Relaxed structures from a DFT study of these cases:
- the reaction C4H10O3P* + H2 → BuPO3H2 + H* at a full inhibitor layer of butylphosphonic acid (bound by BuPO3H2 + OH* → PC4H10O3* + H2O; 5.4 per nm²) on amorphous Al2O3 with 7.2 OH per nm²
- H2 adsorbed on a full inhibitor layer of butylphosphonic acid (bound by BuPO3H2 + OH* → PC4H10O3* + H2O; 5.4 per nm²) on amorphous Al2O3 with 7.2 OH per nm²

They can include metastable forms and reference structures, such as a clean host or a free molecule. Learned potentials proposed many of the starting structures, and made any amorphous part.

A slab (Al36C24H68O73P6), relaxed in r2SCAN+rVV10 with the first 52 atoms held:
207
Lattice="10.3634 0 0 -0.0736 10.699 0 0 0 35" pbc="T T F"
H 0.559 4.656 6
H 9.607 0.713 6.199
H 5.632 10.403 6.731
O 0.467 5.129 6.829
O 9.748 10.666 6.761
H 9.216 6.821 7.071
O 5.081 10.394 7.52
H 5.85 3.325 7.611
H 1.074 0.032 7.696
O 8.667 6.339 7.703
O 9.895 2.857 7.856
O 7.309 9.059 7.923
O 7.394 1.112 8.008
O 5.21 2.731 8.013
O 2.407 3.369 8.13
Al 9.449 4.684 8.081
Al 1.776 5.05 8.104
O 2.843 6.349 8.106
Al 8.641 10.293 8.097
O 1.708 0.529 8.281
Al 1.059 2.227 8.485
Al 5.694 1.061 8.626
O 7.882 4.029 8.639
O 9.609 8.793 8.656
Al 8.473 2.212 8.85
Al 5.698 9.097 8.78
Al 8.071 7.672 8.858
O 3.776 9.044 9.201
Al 3.864 3.176 9.336
O 0.419 4.942 9.326
O 9.387 0.712 9.424
Al 3.141 7.388 9.432
O 4.031 1.361 9.509
O 6.329 7.542 9.528
Al 2.936 10.63 9.5
O 5.972 10.427 9.972
Al 6.879 4.149 10.114
O 0.801 2.328 10.245
O 5.134 4.168 10.174
Al 10.305 8.272 10.16
O 1.593 7.613 10.329
O 9.011 7.104 10.36
O 7.605 2.534 10.503
O 2.728 4.054 10.619
Al 0.226 0.58 10.739
O 4.096 6.629 10.674
Al 0.954 4.024 10.781
O 1.936 10.629 10.955
O 7.274 5.504 11.122
Al 5.875 6.843 11.183
O 9.971 9.604 11.252
Al 4.009 4.947 11.604
Al 8.902 5.946 11.706
Al 5.876 10.213 11.694
O 10.038 4.532 11.932
Al 8.224 1.939 12.056
Al 1.974 7.275 12.089
O 9.883 1.361 12.249
O 6.246 8.47 12.161
O 4.413 0.16 12.349
O 7.172 0.537 12.512
O 4.622 3.437 12.636
O 2.457 5.625 12.579
Al 2.544 10.358 12.636
O 5.238 5.901 12.66
O 0.282 7.459 12.66
Al 10.065 9.156 12.913
Al 4.166 1.804 13.119
O 2.768 8.555 13.07
O 7.751 3.228 13.22
O 2.477 1.458 13.294
O 0.891 10.279 13.447
O 8.589 5.99 13.457
Al 6.065 3.537 13.747
Al 0.728 1.332 13.766
Al 9.466 4.375 13.825
Al 6.963 8.463 13.812
O 8.691 8.639 13.856
Al 6.9 0.734 14.285
O 5.544 1.863 14.297
O 10.325 2.815 14.35
Al 2.123 5.346 14.293
Al 4.985 6.106 14.358
Al 9.757 7.021 14.425
O 0.43 5.498 14.574
O 6.169 9.835 14.636
O 3.328 6.613 14.854
O 6.129 7.333 14.885
O 2.868 3.928 15.029
Al 2.586 8.287 14.967
O 8.383 0.984 15.072
O 5.724 4.658 15.052
O 0.787 8.152 15.079
O 3.463 9.982 15.23
O 8.607 4.139 15.531
H 2.782 10.624 15.544
Al 9.079 2.457 15.604
O 1.11 0.748 15.653
H 6.581 6.889 15.712
H 0.479 8.419 15.958
Al 5.105 9.973 16.032
O 8.973 7.23 16.082
H 8.948 10.33 16.225
H 8.964 4.593 16.359
P 3.08 3.659 16.535
O 3.247 2.112 16.691
O 6.153 0.461 16.831
H 0.788 3.942 16.765
O 6.934 6.09 16.841
P 0.323 0.692 16.947
O 6.731 2.8 16.891
Al 6.078 4.489 16.928
O 2.539 8.178 16.877
O 9.62 10.149 16.93
O 9.867 1.98 17.131
O 4.309 4.279 17.149
H 1.665 5.374 17.213
P 8.387 6.507 17.303
C 1.634 4.286 17.354
O 4.841 8.97 17.416
H 3.921 1.959 17.47
O 9.18 5.317 17.745
P 6.27 1.644 17.811
P 3.684 8.055 17.877
O 4.238 6.641 17.96
H 2.22 1.04 18.233
H 1.629 10.069 18.218
H 7.888 8.647 18.265
C 1.354 0.394 18.356
O 4.931 1.834 18.511
H 8.199 0.56 18.686
C 8.107 7.651 18.662
C 1.448 3.95 18.837
O 6.391 4.464 18.777
H 8.145 2.274 19.04
H 0.406 3.652 18.976
H 4.598 6.378 18.973
C 7.547 1.358 19.05
H 2.072 3.099 19.127
H 7.188 7.289 19.137
H 10.103 8.215 19.28
H 1.186 5.984 19.401
C 3.175 8.451 19.554
H 2.299 9.094 19.568
C 0.717 0.627 19.729
H 0.082 1.515 19.686
H 4.752 2.896 19.749
H 2.817 5.372 19.659
C 9.235 7.679 19.687
C 1.761 5.121 19.752
H 9.571 6.655 19.874
H 2.847 7.49 19.958
H -0.011 10.486 19.981
P 5.745 4.761 20.116
O 5.025 6.091 20.174
H 5.248 8.584 20.179
H 4.368 10.1 20.272
C 4.282 9.022 20.444
H 6.668 0.054 20.547
C 7.062 1.072 20.477
H 2.458 1.623 20.5
O 4.735 3.592 20.466
H 6.232 1.734 20.732
C 1.775 0.827 20.816
H 8.425 9.323 20.812
H 2.317 10.63 20.901
H 7.832 5.386 20.969
C 8.796 8.31 21.001
C 1.446 4.834 21.21
H 8.682 2.226 21.282
H 0.385 4.595 21.349
H 8.95 0.515 21.363
C 7.017 4.775 21.375
H 7.936 7.749 21.389
C 8.181 1.275 21.496
H 7.408 3.761 21.478
H 2.036 3.989 21.572
H 0.413 8.886 21.674
H 1.683 5.692 21.845
C 3.998 8.721 21.912
H 4.001 7.633 22.036
C 9.906 8.334 22.04
H 0.598 2.077 22.146
C 1.206 1.171 22.186
H 2.988 9.06 22.174
H 10.243 7.32 22.27
H 0.581 0.366 22.577
H 6.143 6.327 22.58
H 6.024 9.034 22.603
C 6.556 5.322 22.723
C 5.01 9.364 22.846
H 4.987 10.452 22.756
H 2.013 1.344 22.902
C 7.708 1.261 22.941
H 9.581 8.801 22.973
H 6.91 1.992 23.105
H 5.737 4.707 23.114
H 7.317 0.282 23.222
H 8.521 5.951 23.312
H 8.527 1.5 23.623
C 7.691 5.376 23.738
H 8.076 4.364 23.906
H 4.816 9.109 23.89
H 6.908 7.02 24.909
C 7.262 5.997 25.06
H 6.445 5.43 25.513
H 8.084 6.029 25.776

A slab (Al36C24H70O73P6), relaxed in r2SCAN+rVV10 with the first 52 atoms held:
209
Lattice="10.3634 0 0 -0.0736 10.699 0 0 0 35" pbc="T T F"
H 0.559 4.656 6
H 9.607 0.713 6.199
H 5.632 10.403 6.731
O 0.467 5.129 6.829
O 9.748 10.666 6.761
H 9.216 6.821 7.071
O 5.081 10.394 7.52
H 5.85 3.325 7.611
H 1.074 0.032 7.696
O 8.667 6.339 7.703
O 9.895 2.857 7.856
O 7.309 9.059 7.923
O 7.394 1.112 8.008
O 5.21 2.731 8.013
O 2.407 3.369 8.13
Al 9.449 4.684 8.081
Al 1.776 5.05 8.104
O 2.843 6.349 8.106
Al 8.641 10.293 8.097
O 1.708 0.529 8.281
Al 1.059 2.227 8.485
Al 5.694 1.061 8.626
O 7.882 4.029 8.639
O 9.609 8.793 8.656
Al 8.473 2.212 8.85
Al 5.698 9.097 8.78
Al 8.071 7.672 8.858
O 3.776 9.044 9.201
Al 3.864 3.176 9.336
O 0.419 4.942 9.326
O 9.387 0.712 9.424
Al 3.141 7.388 9.432
O 4.031 1.361 9.509
O 6.329 7.542 9.528
Al 2.936 10.63 9.5
O 5.972 10.427 9.972
Al 6.879 4.149 10.114
O 0.801 2.328 10.245
O 5.134 4.168 10.174
Al 10.305 8.272 10.16
O 1.593 7.613 10.329
O 9.011 7.104 10.36
O 7.605 2.534 10.503
O 2.728 4.054 10.619
Al 0.226 0.58 10.739
O 4.096 6.629 10.674
Al 0.954 4.024 10.781
O 1.936 10.629 10.955
O 7.274 5.504 11.122
Al 5.875 6.843 11.183
O 9.971 9.604 11.252
Al 4.009 4.947 11.604
Al 8.9 5.94 11.7
Al 5.876 10.214 11.691
O 10.034 4.527 11.93
Al 8.232 1.942 12.051
Al 1.991 7.285 12.101
O 6.257 8.474 12.151
O 9.886 1.356 12.255
O 4.414 0.156 12.353
O 7.178 0.538 12.504
O 4.606 3.437 12.637
O 2.461 5.627 12.588
O 5.239 5.892 12.647
Al 2.544 10.347 12.646
O 0.304 7.471 12.682
Al 10.079 9.162 12.91
Al 4.161 1.801 13.117
O 2.78 8.556 13.096
O 7.745 3.227 13.211
O 2.479 1.452 13.311
O 8.593 6 13.447
O 0.895 10.279 13.464
Al 6.058 3.534 13.736
Al 0.736 1.331 13.789
Al 9.451 4.378 13.828
Al 6.994 8.466 13.79
O 8.716 8.65 13.856
Al 6.889 0.745 14.265
O 5.536 1.863 14.288
Al 2.112 5.357 14.304
Al 4.987 6.105 14.342
O 10.303 2.811 14.353
Al 9.768 7.029 14.423
O 0.415 5.495 14.576
O 6.219 9.835 14.643
O 6.161 7.314 14.815
O 3.341 6.604 14.866
O 5.715 4.652 15.036
O 8.323 1.008 15.132
O 2.803 3.962 15.112
O 0.819 8.124 15.144
Al 2.614 8.265 15.052
O 3.489 9.944 15.278
O 8.564 4.138 15.532
Al 9.074 2.471 15.617
H 2.835 10.608 15.592
O 1.099 0.749 15.682
H 6.57 6.918 15.683
H 0.496 8.367 16.023
Al 5.146 9.84 16.024
O 8.949 7.234 16.059
H 8.886 10.413 16.192
H 8.914 4.601 16.365
P 3.025 3.8 16.634
O 6.888 6.126 16.832
O 3.114 2.263 16.872
O 6.604 2.758 16.867
H 0.754 4.201 16.862
Al 6.064 4.499 16.896
O 9.543 10.192 16.906
O 5.876 0.419 16.956
P 0.282 0.702 16.96
O 2.64 8.151 16.969
O 9.864 2.018 17.142
O 4.291 4.442 17.155
O 5.08 8.53 17.151
P 8.35 6.525 17.279
H 1.689 5.575 17.4
C 1.611 4.483 17.471
H 3.797 2.1 17.64
O 9.12 5.317 17.716
P 6.128 1.655 17.832
P 3.825 8.056 17.952
H 2.146 0.924 18.332
H 7.926 8.672 18.252
H 1.42 9.994 18.304
C 1.227 0.346 18.41
O 4.053 6.696 18.533
H 8.19 0.735 18.567
O 4.846 1.968 18.599
C 8.146 7.675 18.642
O 6.47 4.469 18.719
C 1.376 4.05 18.925
C 7.391 1.299 19.049
H 3.704 10.216 18.976
H 1.763 3.037 19.084
H 0.293 3.997 19.062
H 7.245 7.332 19.165
H 10.155 8.274 19.19
H 7.818 2.272 19.311
C 3.546 9.192 19.325
H 4.78 6.375 19.559
C 9.331 7.682 19.608
H 2.484 9.094 19.557
C 0.526 0.634 19.744
H 10.332 1.572 19.666
H 9.717 6.662 19.71
H 1.635 6.005 19.757
H 4.969 2.885 19.882
H 3.053 4.998 19.881
H 10.081 10.549 19.948
C 1.968 4.983 19.97
H 6.754 10.192 20.083
P 6.099 4.686 20.158
C 6.842 0.569 20.281
O 5.407 6.029 20.414
H 5.308 8.484 20.412
H 5.803 0.857 20.451
O 5.179 3.506 20.649
C 4.33 8.927 20.62
H 2.26 1.514 20.655
C 1.513 0.751 20.906
H 8.145 3.781 20.897
H 8.159 5.528 20.904
H 8.572 9.239 20.881
C 8.938 8.214 20.98
H 1.997 10.519 21.025
H 4.529 9.888 21.101
C 7.559 4.659 21.187
H 3.316 7.098 21.152
H 8.678 0.617 21.411
C 1.579 4.59 21.386
H 8.085 7.634 21.353
H 0.49 4.544 21.499
C 7.623 0.855 21.557
H 1.983 3.61 21.647
C 3.574 8.052 21.614
H 0.533 8.816 21.663
H 7.579 1.929 21.76
H 2.627 8.543 21.86
C 10.08 8.166 21.98
H 0.237 2.009 22.13
H 1.963 5.304 22.118
H 0.123 7.154 22.064
C 0.841 1.103 22.226
H 0.185 0.299 22.564
H 7.024 9.716 22.592
C 7.268 4.648 22.687
H 5.324 7.351 22.662
C 7.079 0.097 22.759
H 4.247 2.503 22.782
H 6.624 3.796 22.927
C 4.365 7.82 22.892
H 6.043 0.38 22.958
H 1.582 1.279 23.007
H 6.701 5.545 22.957
H 9.763 8.488 22.975
H 9.109 3.684 23.229
H 9.179 5.434 23.282
H 4.052 2.146 23.406
H 4.564 8.762 23.408
C 8.541 4.576 23.521
H 3.829 7.165 23.582
H 7.661 0.308 23.659
C 8.256 4.54 25.015
H 7.642 3.674 25.274
H 7.715 5.434 25.332
H 9.177 4.482 25.596

A slab (Al36C24H70O73P6), relaxed in r2SCAN+rVV10 with the first 52 atoms held:
209
Lattice="10.3634 0 0 -0.0736 10.699 0 0 0 35" pbc="T T F"
H 0.559 4.656 6
H 9.607 0.713 6.199
H 5.632 10.403 6.731
O 0.467 5.129 6.829
O 9.748 10.666 6.761
H 9.216 6.821 7.071
O 5.081 10.394 7.52
H 5.85 3.325 7.611
H 1.074 0.032 7.696
O 8.667 6.339 7.703
O 9.895 2.857 7.856
O 7.309 9.059 7.923
O 7.394 1.112 8.008
O 5.21 2.731 8.013
O 2.407 3.369 8.13
Al 9.449 4.684 8.081
Al 1.776 5.05 8.104
O 2.843 6.349 8.106
Al 8.641 10.293 8.097
O 1.708 0.529 8.281
Al 1.059 2.227 8.485
Al 5.694 1.061 8.626
O 7.882 4.029 8.639
O 9.609 8.793 8.656
Al 8.473 2.212 8.85
Al 5.698 9.097 8.78
Al 8.071 7.672 8.858
O 3.776 9.044 9.201
Al 3.864 3.176 9.336
O 0.419 4.942 9.326
O 9.387 0.712 9.424
Al 3.141 7.388 9.432
O 4.031 1.361 9.509
O 6.329 7.542 9.528
Al 2.936 10.63 9.5
O 5.972 10.427 9.972
Al 6.879 4.149 10.114
O 0.801 2.328 10.245
O 5.134 4.168 10.174
Al 10.305 8.272 10.16
O 1.593 7.613 10.329
O 9.011 7.104 10.36
O 7.605 2.534 10.503
O 2.728 4.054 10.619
Al 0.226 0.58 10.739
O 4.096 6.629 10.674
Al 0.954 4.024 10.781
O 1.936 10.629 10.955
O 7.274 5.504 11.122
Al 5.875 6.843 11.183
O 9.971 9.604 11.252
Al 4.009 4.947 11.604
Al 8.902 5.944 11.702
Al 5.882 10.215 11.692
O 10.036 4.532 11.932
Al 8.233 1.944 12.052
Al 1.986 7.282 12.093
O 6.262 8.468 12.142
O 4.418 0.159 12.35
O 9.888 1.359 12.255
O 7.183 0.541 12.506
O 4.616 3.437 12.638
O 2.458 5.63 12.589
Al 2.549 10.356 12.641
O 5.234 5.898 12.654
O 0.298 7.461 12.671
Al 10.084 9.155 12.911
Al 4.169 1.802 13.121
O 2.774 8.557 13.083
O 7.757 3.235 13.212
O 2.483 1.455 13.307
O 8.585 6 13.45
O 0.9 10.279 13.457
Al 6.067 3.535 13.74
Al 0.735 1.333 13.784
Al 9.448 4.377 13.825
Al 6.998 8.444 13.778
O 8.717 8.641 13.855
Al 6.897 0.734 14.274
O 5.55 1.863 14.29
O 10.311 2.817 14.35
Al 2.098 5.375 14.304
Al 4.98 6.095 14.354
Al 9.75 7.029 14.434
O 0.404 5.5 14.589
O 6.22 9.815 14.608
O 6.16 7.306 14.826
O 3.331 6.619 14.874
O 5.725 4.648 15.045
Al 2.593 8.292 15.009
O 8.339 1.007 15.126
O 2.796 3.961 15.068
O 0.794 8.133 15.115
O 3.508 9.964 15.229
O 8.571 4.137 15.538
Al 9.089 2.47 15.617
H 2.868 10.624 15.575
O 1.075 0.748 15.668
H 6.574 6.905 15.678
H 0.492 8.392 15.998
Al 5.154 9.814 15.993
O 8.926 7.233 16.078
H 8.902 10.396 16.228
H 8.93 4.604 16.356
P 3.042 3.732 16.571
O 3.146 2.185 16.733
O 5.986 0.394 16.857
O 6.649 2.761 16.927
Al 6.066 4.481 16.935
O 6.886 6.092 16.861
O 2.573 8.257 16.917
O 9.561 10.194 16.943
P 0.293 0.712 16.965
O 4.307 4.345 17.121
O 9.869 2.024 17.152
H 0.756 4.146 17.159
O 5.027 8.534 17.15
P 8.337 6.524 17.307
H 1.831 5.513 17.42
H 3.809 1.994 17.505
C 1.733 4.427 17.543
O 9.128 5.332 17.75
P 6.157 1.592 17.802
P 3.742 8.046 17.898
H 1.6 10.087 18.219
H 2.129 1.077 18.332
H 8.097 8.713 18.268
C 1.287 0.391 18.389
O 3.89 6.632 18.355
O 4.823 1.822 18.508
H 8.211 0.717 18.591
C 8.081 7.693 18.66
O 6.353 4.51 18.83
C 1.894 4.048 19.022
H 7.064 7.498 19.017
H 3.648 10.139 19.032
C 7.381 1.251 19.054
H 1.329 3.131 19.207
H 7.765 2.237 19.327
H 2.941 3.829 19.253
C 3.494 9.101 19.337
H 9.299 3.794 19.472
H 4.344 6.126 19.477
H 10.089 7.779 19.467
H 2.433 8.996 19.583
C 0.589 0.524 19.747
H 10.241 1.355 19.713
H 0.383 5.376 19.723
H 4.91 2.625 19.809
H 2 6.038 19.782
C 9.08 7.501 19.798
H -0.069 10.32 19.949
C 1.415 5.135 19.971
H 9.133 6.436 20.033
H 9.474 3.381 20.07
H 6.812 10.141 20.13
P 5.761 4.563 20.218
C 6.844 0.523 20.289
H 5.793 0.769 20.44
O 4.72 5.678 20.396
H 5.184 8.159 20.362
O 5.115 3.19 20.623
C 4.314 8.778 20.6
H 2.152 1.684 20.663
C 1.58 0.777 20.885
H 8.726 9.339 20.863
H 2.236 10.666 20.931
H 4.707 9.711 21.006
C 8.717 8.265 21.061
H 7.881 4.261 21.243
H 3.071 7.165 21.313
H 7.682 8.028 21.34
C 1.542 4.721 21.429
H 7.283 5.904 21.397
H 8.655 0.636 21.457
C 6.994 4.851 21.479
C 7.601 0.905 21.555
H 0.909 3.855 21.648
H 7.573 1.995 21.653
H 2.574 4.448 21.666
C 3.496 8.096 21.691
H 0.324 8.176 21.96
H 2.654 8.745 21.958
H 1.245 5.527 22.103
C 0.906 0.917 22.243
H 0.186 1.739 22.247
C 9.651 7.942 22.218
H 0.368 0.005 22.515
H 9.611 6.878 22.463
H 5.208 7.216 22.666
H 6.95 9.877 22.737
C 7.014 0.268 22.805
H 5.975 0.581 22.944
C 6.491 4.541 22.891
C 4.333 7.815 22.93
H 1.641 1.118 23.024
H 6.314 3.465 22.981
H 5.523 5.023 23.059
H 9.392 8.504 23.118
H 4.689 8.744 23.384
H 7.572 0.553 23.699
H 3.766 7.267 23.684
H 8.457 4.542 23.762
H 7.62 6.078 23.88
C 7.477 4.994 23.96
C 7.013 4.635 25.364
H 6.886 3.555 25.469
H 6.051 5.103 25.587
H 7.727 4.964 26.121

A slab (Al36C24H68O73P6), relaxed in r2SCAN+rVV10 with the first 52 atoms held:
207
Lattice="10.3634 0 0 -0.0736 10.699 0 0 0 35" pbc="T T F"
H 0.559 4.656 6
H 9.607 0.713 6.199
H 5.632 10.403 6.731
O 0.467 5.129 6.829
O 9.748 10.666 6.761
H 9.216 6.821 7.071
O 5.081 10.394 7.52
H 5.85 3.325 7.611
H 1.074 0.032 7.696
O 8.667 6.339 7.703
O 9.895 2.857 7.856
O 7.309 9.059 7.923
O 7.394 1.112 8.008
O 5.21 2.731 8.013
O 2.407 3.369 8.13
Al 9.449 4.684 8.081
Al 1.776 5.05 8.104
O 2.843 6.349 8.106
Al 8.641 10.293 8.097
O 1.708 0.529 8.281
Al 1.059 2.227 8.485
Al 5.694 1.061 8.626
O 7.882 4.029 8.639
O 9.609 8.793 8.656
Al 8.473 2.212 8.85
Al 5.698 9.097 8.78
Al 8.071 7.672 8.858
O 3.776 9.044 9.201
Al 3.864 3.176 9.336
O 0.419 4.942 9.326
O 9.387 0.712 9.424
Al 3.141 7.388 9.432
O 4.031 1.361 9.509
O 6.329 7.542 9.528
Al 2.936 10.63 9.5
O 5.972 10.427 9.972
Al 6.879 4.149 10.114
O 0.801 2.328 10.245
O 5.134 4.168 10.174
Al 10.305 8.272 10.16
O 1.593 7.613 10.329
O 9.011 7.104 10.36
O 7.605 2.534 10.503
O 2.728 4.054 10.619
Al 0.226 0.58 10.739
O 4.096 6.629 10.674
Al 0.954 4.024 10.781
O 1.936 10.629 10.955
O 7.274 5.504 11.122
Al 5.875 6.843 11.183
O 9.971 9.604 11.252
Al 4.009 4.947 11.604
Al 8.901 5.94 11.696
Al 5.875 10.21 11.69
O 10.037 4.532 11.928
Al 8.235 1.934 12.049
Al 1.992 7.283 12.1
O 6.256 8.47 12.15
O 9.889 1.353 12.254
O 4.414 0.155 12.353
O 7.178 0.532 12.503
O 4.607 3.435 12.636
O 2.462 5.628 12.596
O 5.237 5.894 12.649
Al 2.543 10.352 12.646
O 0.305 7.473 12.676
Al 10.084 9.167 12.911
Al 4.164 1.798 13.12
O 2.779 8.559 13.093
O 7.754 3.224 13.204
O 2.48 1.457 13.311
O 8.593 6.005 13.439
O 0.897 10.286 13.475
Al 6.068 3.527 13.718
Al 0.736 1.34 13.797
Al 9.453 4.384 13.822
Al 6.999 8.455 13.787
O 8.718 8.651 13.848
Al 6.889 0.729 14.266
O 5.545 1.86 14.283
O 10.291 2.817 14.346
Al 2.108 5.368 14.315
Al 4.997 6.094 14.349
Al 9.769 7.032 14.412
O 0.411 5.498 14.579
O 6.22 9.819 14.642
O 6.168 7.308 14.825
O 3.349 6.607 14.871
O 5.76 4.646 15.019
Al 2.611 8.272 15.038
O 8.33 0.998 15.12
O 2.772 3.967 15.132
O 0.816 8.129 15.125
O 3.506 9.94 15.272
O 8.552 4.157 15.524
Al 9.044 2.483 15.598
H 2.865 10.606 15.605
O 1.104 0.788 15.699
H 6.581 6.919 15.688
O 8.949 7.23 16.041
H 0.508 8.363 16.012
Al 5.156 9.8 16.031
H 8.916 10.44 16.217
H 8.952 4.601 16.348
P 3.085 3.778 16.628
O 3.196 2.234 16.814
O 5.904 0.384 16.949
O 6.674 2.719 16.875
Al 6.139 4.47 16.879
O 6.906 6.121 16.858
O 9.566 10.244 16.944
P 0.287 0.773 16.976
O 2.594 8.182 16.953
O 9.842 2.075 17.126
O 4.369 4.426 17.096
O 5.043 8.488 17.16
P 8.377 6.515 17.271
H 0.846 4.012 17.444
H 1.759 5.518 17.488
H 3.853 2.067 17.599
C 1.818 4.441 17.682
O 9.164 5.315 17.7
P 6.169 1.616 17.829
P 3.762 8.055 17.95
H 7.881 8.649 18.213
H 2.214 0.876 18.313
C 1.204 0.504 18.47
O 3.915 6.689 18.547
H -0.042 8.25 18.55
H 8.202 0.656 18.581
O 4.885 1.951 18.579
C 8.25 7.698 18.607
H 1.19 10.119 18.559
O 6.5 4.441 18.727
H 3.779 10.224 18.964
C 7.4 1.214 19.066
C 2.218 4.195 19.141
H 2.225 3.121 19.347
H 3.239 4.541 19.289
H 7.492 7.315 19.3
C 9.61 7.858 19.284
C 3.509 9.22 19.304
H 7.831 2.172 19.374
H 4.693 6.328 19.543
H 2.433 9.22 19.47
H 0.394 2.179 19.578
H 9.976 6.868 19.562
C 0.597 1.117 19.736
H 9.995 0.656 19.938
H 5.007 2.842 19.876
H 1.367 5.982 19.901
H 0.285 4.608 20.013
C 1.33 4.915 20.142
H 6.763 10.074 20.062
P 6.089 4.669 20.155
C 6.795 0.452 20.257
H 5.737 0.7 20.348
H 9.053 9.677 20.256
O 5.327 5.983 20.38
H 5.149 8.418 20.51
C 9.574 8.753 20.513
O 5.225 3.45 20.65
C 4.172 8.889 20.648
H 8.22 5.439 20.708
H 2.389 1.584 20.835
H 0.233 9.034 20.786
C 1.515 0.932 20.944
H 3.045 7.09 20.987
H 1.835 10.612 20.958
H 8.013 3.766 21.168
C 7.534 4.748 21.209
H 4.358 9.827 21.178
H 7.858 7.859 21.498
C 3.295 8.004 21.528
H 8.496 0.436 21.595
C 7.456 0.768 21.593
C 1.8 4.702 21.575
H 7.481 1.854 21.718
H 2.838 5.021 21.692
C 8.899 8.109 21.713
H 2.345 8.524 21.71
H 1.755 3.65 21.857
H 9.413 7.186 21.995
H 0.238 2.13 22.239
C 0.811 1.199 22.269
H 1.191 5.266 22.287
H 0.113 0.393 22.505
H 8.903 8.771 22.582
C 7.29 5.183 22.657
H 6.925 6.213 22.662
H 4.873 7.102 22.688
H 6.546 9.768 22.661
C 6.711 0.152 22.77
H 5.701 0.565 22.843
C 3.951 7.661 22.856
H 5.334 4.34 22.994
H 1.524 1.272 23.091
H 8.259 5.204 23.168
H 6.648 3.271 23.422
H 4.198 8.565 23.421
C 6.324 4.317 23.457
H 3.297 7.046 23.477
H 7.222 0.353 23.714
C 6.227 4.785 24.902
H 5.881 5.821 24.951
H 7.199 4.738 25.399
H 5.527 4.175 25.475
